Relaxed structures: amorphous Si66Li19Zr15 oxide

A learned potential made each cell by melting and quenching, and DFT then relaxed it at 0 K.

A cell of the glass, with its volume free (Li6O63Si24Zr6), relaxed in r2SCAN+rVV10:
99
Lattice="11.0736 0 0 0 11.0736 0 0 0 11.0736" pbc="T T T"
Si 7.068 9.266 0.133
O 7.34 7.655 0.235
Si 4.383 2.005 0.638
Si 9.93 4.341 0.782
O 0.476 4.591 0.796
O 9.042 5.721 0.835
Si 1.449 5.874 0.751
O 4.474 7.966 1.031
O 10.99 9.576 1.014
O 5.359 0.733 1.061
O 0.548 7.09 1.317
O 6.545 9.593 1.634
O 2.721 5.775 1.748
Li 2.739 10.46 1.764
Li 6.18 7.547 1.921
O 4.123 2.814 1.999
Si 0.546 8.53 2.049
O 9.51 3.637 2.172
Si 5.811 10.903 2.305
O 2.1 8.855 2.472
Zr 3.392 7.302 2.815
O 4.4 10.553 3.098
O 6.905 0.387 3.337
O 5.25 7.116 3.423
O 10.845 8.383 3.457
Si 4.285 3.186 3.58
Si 9.78 3.843 3.749
O 5.382 4.306 3.845
O 0.277 3.504 3.978
O 2.839 3.786 4.018
O 9.087 10.123 4.123
O 4.529 1.767 4.394
O 9.554 5.335 4.351
Si 3.939 0.258 4.521
O 8.854 2.758 4.486
O 2.334 0.329 4.633
Si 7.673 10.733 4.586
Si 10.087 8.989 4.736
O 2.948 6.957 4.839
Si 1.527 3.88 4.896
Zr 5.447 5.951 5.09
O 6.799 9.467 5.08
O 9.29 7.766 5.445
O 7.336 5.975 5.548
Si 8.935 6.17 5.616
O 1.296 5.228 5.749
O 4.51 10.423 5.736
O 7.825 0.74 5.768
O 11.061 9.786 5.8
Si 8.914 1.944 5.888
O 10.385 1.313 6.082
O 1.597 2.784 6.118
Si 2.011 6.632 6.125
Zr 1.094 0.564 6.206
Si 5.627 9.295 6.184
O 5.179 7.771 6.317
O 4.379 4.839 6.377
O 0.822 7.668 6.457
O 8.582 2.912 7.101
O 9.443 5.722 7.096
Si 0.513 8.976 7.415
O 2.72 6.604 7.622
O 1.59 10.226 7.582
O 6.221 9.761 7.652
Si 1.481 3.133 7.764
Si 4.296 4.293 7.899
O 5.013 2.805 8.019
Li 4.747 6.969 7.996
O 1.726 1.56 8.115
O 10.134 9.21 8.131
Li 9.372 7.363 8.225
O 0.047 3.557 8.324
O 2.708 4.012 8.255
Zr 9.081 4.184 8.51
O 4.051 10.883 8.695
Si 5.595 10.64 8.833
O 4.95 5.351 8.885
O 1.152 8.282 8.949
Si 2.314 7.174 9.103
O 6.431 0.883 9.197
Si 6.038 2.482 9.235
O 7.288 3.457 9.25
O 8.125 5.928 9.425
O 3.765 7.884 9.483
Zr 2.28 0.207 9.602
Li 6.444 5.069 9.811
Li 10.857 2.163 9.898
O 0.289 0.249 9.984
O 5.663 9.523 10.244
Zr 10.226 9.667 10.191
O 1.925 6.148 10.283
O 9.789 7.673 10.252
O 9.649 3.532 10.499
O 5.264 2.823 10.645
O 8.267 10.089 10.598
Si 8.613 6.726 10.73
Si 4.12 8.77 10.787
O 3.012 1.476 11.022
O 2.987 9.866 11.013

A cell of the glass, with its volume free (Li8O64Si25Zr5), relaxed in r2SCAN+rVV10:
102
Lattice="10.9053 0 0 0 10.9053 0 0 0 10.9053" pbc="T T T"
O 10.343 2.259 0.102
O 3.222 10.63 0.055
Li 9.309 9.236 0.304
O 0.627 10.887 0.451
O 6.154 10.231 0.55
O 8.931 0.05 0.849
O 0.421 6.482 0.791
Li 3.854 8.86 0.762
Si 10.266 0.88 1.021
O 4.02 3.765 0.969
O 7.555 7.926 1.011
Si 8.236 4.163 1.341
O 7.108 5.312 1.579
O 4.482 1.292 1.693
Li 7.395 0.452 1.794
O 9.659 4.673 1.865
Si 0.127 5.46 2.044
O 1.324 4.367 2.134
Si 4.393 2.797 2.245
O 7.931 2.788 2.17
Si 7.249 6.816 2.175
O 3.367 8.653 2.532
O 10.565 1.007 2.625
Li 3.552 10.662 2.708
O 5.945 7.382 2.938
O 5.637 3.378 3.117
O 3.151 5.963 3.181
O 8.43 6.788 3.233
O 3.199 3.158 3.331
Si 2.351 4.571 3.362
O 0.1 6.088 3.51
Si 7.057 2.749 3.575
Si 3.125 7.547 3.638
O 6.729 1.165 3.865
Si 0.055 0.598 4.144
O 5.75 9.774 4.136
Si 5.76 8.179 4.342
O 0.839 10.063 4.312
O 4.031 0.835 4.393
O 1.812 7.725 4.546
Si 5.549 0.381 4.711
O 1.004 1.766 4.659
O 7.803 3.506 4.75
Zr 9.481 6.277 4.79
O 4.305 7.637 4.848
O 1.885 4.388 4.917
O 9.686 0.342 5.132
O 10.122 8.059 5.185
Si 0.702 8.694 5.176
O 6.898 7.814 5.412
Zr 2.785 2.161 5.481
O 10.273 4.544 5.928
O 7.924 5.675 6.238
O 5.75 0.543 6.296
Si 0.968 4.542 6.295
O 4.382 2.901 6.442
Li 4.075 6.61 6.484
Si 9.458 0.573 6.726
O 2.47 0.651 6.841
O 8.294 1.649 6.799
Zr 8.319 3.631 6.774
Si 7.129 6.973 6.8
O 1.042 8.713 6.791
O 1.267 6.045 6.862
O 1.6 3.327 7.127
O 10.822 1.063 7.45
O 5.772 6.881 7.608
O 9.124 10.146 7.592
Si 4.879 3.71 7.725
O 4.062 5.103 7.738
Si 1.461 7.42 7.717
O 8.321 7.668 7.669
O 6.551 9.535 7.671
Si 5.822 0.072 7.833
O 6.518 3.716 7.791
Li 3.093 9.688 7.792
Si 1.373 0.736 7.997
O 3.045 7.691 7.986
Si 8.024 9.161 8.185
O 9.429 3.324 8.503
O 4.434 10.751 8.647
O 1.478 10.208 8.893
O 6.567 0.947 8.972
Li 2.216 3.438 8.963
O 0.611 7.168 9.107
O 4.291 3.049 9.213
Zr 4.415 6.568 9.19
O 1.779 1.566 9.415
Li 7.354 2.628 9.379
O 7.922 9.095 9.81
Si 9.946 3.503 10.009
O 0.321 4.554 9.968
O 5.489 5.201 10.18
O 2.639 5.925 10.153
Si 1.035 6.033 10.234
Si 1.824 0.117 10.296
O 5.323 8.061 10.364
Zr 5.075 0.751 10.502
Si 5.009 3.746 10.583
O 8.496 3.986 10.659
Si 6.67 8.803 10.849
O 6.093 2.589 10.9

A cell of the glass, with its volume free (Li8O66Si25Zr6), relaxed in r2SCAN+rVV10:
105
Lattice="11.0826 0 0 0 11.0826 0 0 0 11.0826" pbc="T T T"
O 6.285 7.339 0.017
Zr 7.104 9.41 0.113
O 9.823 4.207 0.448
Si 10.91 5.351 0.388
O 8.955 8.045 0.407
O 1.377 4.778 0.557
O 3.824 0.549 0.664
Si 8.775 1.278 0.763
O 6.729 4.775 0.946
O 8.241 10.85 0.856
O 0.919 2.217 1.027
O 3.101 7.445 0.989
O 3.321 3.142 1.19
O 5.762 2.233 1.284
O 1.128 10.258 1.335
Si 1.758 3.534 1.501
Si 4.23 1.815 1.612
O 10.736 6.425 1.627
Li 8.411 4.145 1.657
O 5.917 9.617 1.728
Si 9.585 7.54 1.843
O 9.086 1.939 2.187
Li 10.893 1.264 2.515
Li 6.095 4.099 2.507
Si 3.037 7.479 2.599
O 10.312 8.8 2.594
Si 0.702 9.528 2.721
O 8.427 6.974 2.817
O 1.435 3.775 3.069
O 2.803 5.976 3.124
O 1.854 8.475 3.127
O 4.27 1.791 3.215
O 4.471 7.955 3.192
Si 5.365 9.316 3.188
O 7.673 4.478 3.505
Li 8.399 2.722 3.787
O 0.342 10.703 3.775
O 4.425 10.437 3.86
Si 2.116 4.886 4.093
Si 8.121 5.915 4.054
O 6.662 9.164 4.171
Li 9.747 9.55 4.426
Si 4.066 0.791 4.498
O 2.496 0.902 4.784
O 3.296 4.07 4.847
O 9.428 5.742 4.977
O 7.02 6.705 5.002
O 1.137 5.561 5.145
Si 6.67 8.214 5.471
O 10.692 8.281 5.564
Zr 0.877 0.444 5.705
O 9.886 0.565 5.678
O 8.038 2.396 5.709
O 5.721 3.909 5.731
O 4.829 1.099 5.889
Si 4.187 4.32 6.159
O 5.198 8.257 6.176
Zr 10.745 6.103 6.359
Si 7.025 3.401 6.547
O 7.771 8.841 6.486
O 4.101 5.876 6.57
Si 8.869 1.316 6.683
O 0.949 2.003 6.935
O 1.347 9.946 6.896
Si 0.152 8.841 6.957
O 7.82 4.678 7.112
Si 4.794 7.137 7.288
O 7.971 0.168 7.425
O 3.72 3.399 7.408
O 10.938 4.439 7.449
Si 8.335 9.704 7.728
Zr 4.758 1.77 7.835
O 9.604 2.193 7.84
O 6.613 2.455 7.774
O 0.453 7.526 7.848
O 9.977 9.533 7.803
Si 0.008 2.914 7.884
O 6.246 6.713 7.904
O 9.003 6.779 7.953
Si 7.644 5.93 8.115
Li 2.952 9.617 8.19
O 3.821 7.764 8.413
O 3.973 0.214 8.861
O 8.008 9.165 9.223
O 0.513 2.847 9.449
Zr 10.005 7.891 9.54
O 7.51 5.376 9.654
O 5.126 2.66 9.847
O 1.343 0.488 10.148
Li 8.66 3.826 10.149
O 10.803 6.224 10.124
O 0.351 9.09 10.207
O 5.236 9.337 10.222
O 4.81 5.613 10.265
Li 3.931 3.99 10.389
O 2.941 9.632 10.436
Si 4.364 10.761 10.378
O 6.013 0.352 10.492
Zr 4.225 7.592 10.454
Si 0.427 1.729 10.609
Si 6.196 1.952 10.804
Si 6.367 5.714 10.835
Si 1.419 10.095 10.826
O 10.056 1.143 10.858
O 7.794 2.23 10.854

A cell of the glass, with its volume free (Li6O61Si24Zr5), relaxed in r2SCAN+rVV10:
96
Lattice="10.9178 0 0 0 10.9178 0 0 0 10.9178" pbc="T T T"
O 1.193 8.088 0.22
O 7.894 10.416 0.26
Si 9.512 10.36 0.284
O 6.398 3.739 0.383
Si 5.186 4.819 0.384
O 0.009 3.037 0.709
Si 7.94 3.62 0.822
O 8.631 5.038 1.172
O 0.905 5.658 1.176
O 7.335 7.349 1.228
O 5.46 10.429 1.214
Si 0.66 7.201 1.476
O 9.94 7.366 1.577
Li 0.08 1.2 1.657
Si 8.597 6.537 1.835
O 10.154 10.351 1.759
O 4.854 5.114 1.932
O 8.143 2.482 2.002
O 2.929 3.296 2.016
Zr 1.089 3.993 2.242
Si 5.608 0.005 2.723
O 5.778 1.638 2.744
Si 3.805 4.337 2.899
O 1.306 7.779 2.857
Li 0.542 9.602 3.048
O 0.665 2.197 3.116
Si 7.048 2.502 3.259
O 2.642 5.413 3.277
O 6.922 4.108 3.421
O 8.391 6.324 3.422
O 7.004 10.306 3.376
Li 9.403 10.652 3.483
O 4.345 10.467 3.637
O 0.329 4.854 4.151
O 4.334 3.691 4.266
Si 7.725 5.18 4.336
O 0.172 0.029 4.391
Si 0.743 1.499 4.571
Zr 1.89 6.745 4.58
O 7.446 1.909 4.71
O 8.841 9.116 4.736
Si 7.257 9.555 4.809
O 6.193 8.374 4.985
O 2.335 1.537 5.157
O 8.854 4.414 5.211
O 3.632 7.576 5.195
Si 10.425 4.143 5.349
O 6.72 5.85 5.349
O 0.193 7.605 5.346
Zr 3.586 10.779 5.432
O 10.727 2.555 5.48
O 5 1.4 5.902
Si 9.852 8.454 5.876
Si 4.952 8.064 6.016
O 7.086 10.64 6.003
Si 6.703 1.312 6.068
Zr 3.782 3.211 6.113
O 2.366 5.155 6.088
O 2.023 9.816 6.195
O 8.857 7.49 6.739
O 4.628 9.508 6.71
O 5.079 4.491 6.766
O 10.785 4.888 6.889
Si 6.206 5.599 6.858
O 10.366 9.607 6.897
O 1.661 3.01 7.182
O 5.503 7.054 7.193
Si 1.464 4.663 7.319
O 7.053 2.023 7.414
Si 0.953 9.957 7.377
O 7.446 5.104 7.799
O 0.99 0.576 7.899
O 4.036 2.798 8.226
Zr 9.105 6.297 8.219
Si 1.09 2.056 8.407
Li 7.855 3.273 8.37
Li 5.33 9.615 8.493
Li 5.595 1.746 8.638
O 1.332 9.051 8.672
O 10.589 2.726 8.847
O 2.167 4.837 8.768
O 10.792 6.916 9.076
Si 3.122 3.547 9.323
O 5.788 0.21 9.549
O 7.997 7.028 9.636
O 2.048 2.347 9.695
Si 0.374 8.305 9.756
O 10.012 9.236 10.14
O 6.067 8.72 10.234
O 8.616 3.105 10.338
Si 10.116 2.448 10.389
O 3.948 4.156 10.535
O 5.636 6.152 10.519
O 10.069 0.855 10.561
Si 6.76 7.316 10.62
Si 6.328 10.28 10.758

A cell of the glass, with its volume free (Li8O66Si25Zr6), relaxed in r2SCAN+rVV10:
105
Lattice="11.2655 0 0 0 11.2655 0 0 0 11.2655" pbc="T T T"
Zr 8.606 9.544 0.038
O 9.899 5.112 0.428
O 7.407 5.893 0.362
O 9.442 7.7 0.42
O 7.197 1.198 0.544
Li 3.505 6.442 0.594
O 3.224 2.406 0.732
O 5.092 4.382 0.658
Zr 2.877 9.838 0.933
Si 8.469 2.075 0.992
Zr 0.48 4.88 1.175
Si 6.117 5.519 1.223
O 2.568 4.901 1.254
O 5.242 6.937 1.263
Si 3.731 3.784 1.385
O 7.269 8.71 1.473
O 8.015 3.483 1.576
O 4.677 9.495 1.622
O 9.704 10.114 1.724
Li 10.846 8.417 1.839
Si 5.778 8.381 1.91
O 2.538 0.237 2.159
O 9.157 1.366 2.316
O 0.36 6.508 2.326
O 1.293 9.359 2.252
O 11.028 3.698 2.643
O 6.32 5.146 2.814
Si 9.742 11.216 2.872
O 4.121 3.68 2.977
Li 8.141 7.559 3.022
Si 1.459 10.775 3.067
Zr 9.054 3.868 3.228
O 0.031 0.267 3.337
O 8.948 5.786 3.413
O 5.873 8.06 3.528
Si 5.096 4.685 3.812
O 9.717 8.24 3.953
Zr 10.752 6.463 4.123
O 8.983 10.734 4.238
O 4.312 6.034 4.265
O 3.426 8.503 4.534
O 7.979 2.813 4.555
Si 4.748 7.563 4.594
O 2.028 10.703 4.608
Li 0.466 3.002 4.685
O 5.675 3.947 5.116
Si 9.433 9.399 5.088
O 5.717 1.31 5.178
O 10.748 4.567 5.163
Li 0.377 0.21 5.383
Si 6.631 2.668 5.404
Si 2.957 9.715 5.507
O 0.594 7.305 5.565
O 10.929 9.771 5.708
O 0.131 1.829 6.141
O 5.37 7.735 6.053
O 4.262 10.489 6.052
O 8.521 8.875 6.28
Si 5.184 0.465 6.466
Si 0.497 8.582 6.542
O 9.25 6.046 6.611
Si 10.27 4.818 6.717
O 2 9.225 6.726
O 7.019 2.544 6.987
O 9.114 0.882 7.164
Si 10.37 1.952 7.335
O 6.544 11.233 7.292
O 9.695 3.454 7.408
O 4.344 1.414 7.479
Si 5.398 7.319 7.604
Si 7.612 1.192 7.659
O 0.214 5.208 7.718
O 5.075 5.726 7.651
Zr 8.871 7.591 7.933
O 10.886 8.373 7.867
O 2.677 4.601 8.227
O 6.809 7.719 8.208
O 4.219 8.116 8.457
Si 4.187 4.915 8.725
Li 6.963 9.576 8.702
O 10.938 1.668 8.844
Si 1.358 5.368 8.83
O 1.812 6.951 8.879
Li 10.389 9.901 8.937
Si 4.285 2.025 8.974
O 4.911 3.523 9.048
O 7.611 1.327 9.259
O 8.787 9.038 9.367
O 2.755 2.076 9.472
O 9.04 6.159 9.5
Si 3.211 7.433 9.536
Li 10.148 4.452 9.738
O 5.139 1.118 10.017
O 3.977 6.001 9.966
O 0.819 4.843 10.255
Si 6.633 0.657 10.388
Si 10.663 1.245 10.394
O 6.814 10.337 10.452
O 10.144 10.997 10.499
O 2.709 11.185 10.804
Si 2.364 1.493 10.943
O 2.938 8.17 10.936
O 9.557 2.26 11.064
Si 8.928 6.264 11.113
O 0.766 1.655 11.207

A cell of the glass, with its volume free (Li6O63Si24Zr6), relaxed in r2SCAN+rVV10:
99
Lattice="11.1536 0 0 0 11.1536 0 0 0 11.1536" pbc="T T T"
Li 0.8 10.728 0.014
O 9.394 1.526 0.146
O 5.17 4.623 0.155
O 7.377 10.551 0.324
O 4.665 9.37 0.501
O 10.257 9.596 0.525
Si 5.621 3.165 0.744
Si 2.006 6.59 0.832
O 1.649 1.14 0.886
O 4.255 2.36 0.9
O 0.786 7.634 0.866
Si 4.803 7.769 0.896
Zr 8.41 2.977 1.04
O 9.27 4.767 1.094
O 1.53 5.156 1.409
O 3.416 7.125 1.456
Si 10.637 8.388 1.529
O 9.431 7.33 1.744
O 6.588 3.401 2.024
O 5.925 7.931 2.042
Zr 6.562 9.946 1.959
Si 9.314 5.804 2.373
O 5.658 0.404 2.64
Zr 1.887 1.038 2.841
O 9.116 2.531 2.895
Si 0.981 4.753 2.89
O 0.006 8.91 2.964
O 0.642 3.158 3.121
O 10.767 5.556 3.176
O 2.257 10.271 3.168
Li 6.63 6.749 3.32
O 8.072 5.608 3.351
O 7.91 9.699 3.415
O 0.036 0.832 3.595
O 3.557 1.75 3.697
Si 10.452 2.254 3.739
Li 7.367 3.795 3.663
O 2.283 5.112 3.801
Si 1.358 9.099 3.818
Si 5.038 1.159 3.921
O 2.193 7.704 3.899
O 6.071 2.303 4.563
Si 2.877 6.414 4.555
O 4.511 6.605 4.62
Si 7.936 9.115 4.916
O 6.511 8.26 4.996
O 4.966 0.012 5.102
O 9.174 8.092 5.192
O 10.072 2.561 5.271
O 0.95 9.404 5.334
Si 5.324 7.487 5.785
O 2.489 6.085 6.109
O 8.034 10.236 6.077
Si 6.238 2.484 6.194
O 0.583 4.144 6.306
O 11.093 6.666 6.431
O 6.354 4.028 6.533
O 4.195 8.427 6.457
Si 9.829 7.67 6.626
Si 4.729 0.299 6.681
O 7.465 1.568 6.742
Si 10.387 3.281 6.684
Si 1.084 5.593 6.783
O 4.844 1.915 6.879
O 5.943 6.497 6.861
Si 0.677 9.657 6.879
Li 4.69 5.023 7.046
O 0.648 0.079 7.078
O 9.175 4.235 7.142
O 3.373 10.782 7.185
Si 7.502 0.017 7.29
O 10.449 8.977 7.372
Zr 7.594 5.393 7.537
O 8.689 7.04 7.547
O 5.932 10.761 7.527
Si 3.432 9.222 7.633
O 1.841 8.837 7.755
O 10.692 2.247 7.886
O 1.501 5.443 8.327
Si 0.48 1.018 8.395
O 8.223 11.053 8.705
O 1.899 1.513 8.923
O 4.179 5.376 8.94
O 4.142 9.039 9.061
O 6.818 5.285 9.338
O 10.963 0.091 9.541
Si 2.608 5.181 9.464
Li 1.484 8.308 9.758
Si 5.419 5.584 10.057
O 4.274 0.347 10.189
O 2.516 3.807 10.225
Li 6.194 0.694 10.361
O 2.313 6.491 10.397
Si 3.768 9.976 10.378
Zr 9.187 10.943 10.493
Zr 2.864 1.86 10.644
O 2.229 9.76 10.644
O 5.325 7.064 10.697
O 6.729 2.463 10.909
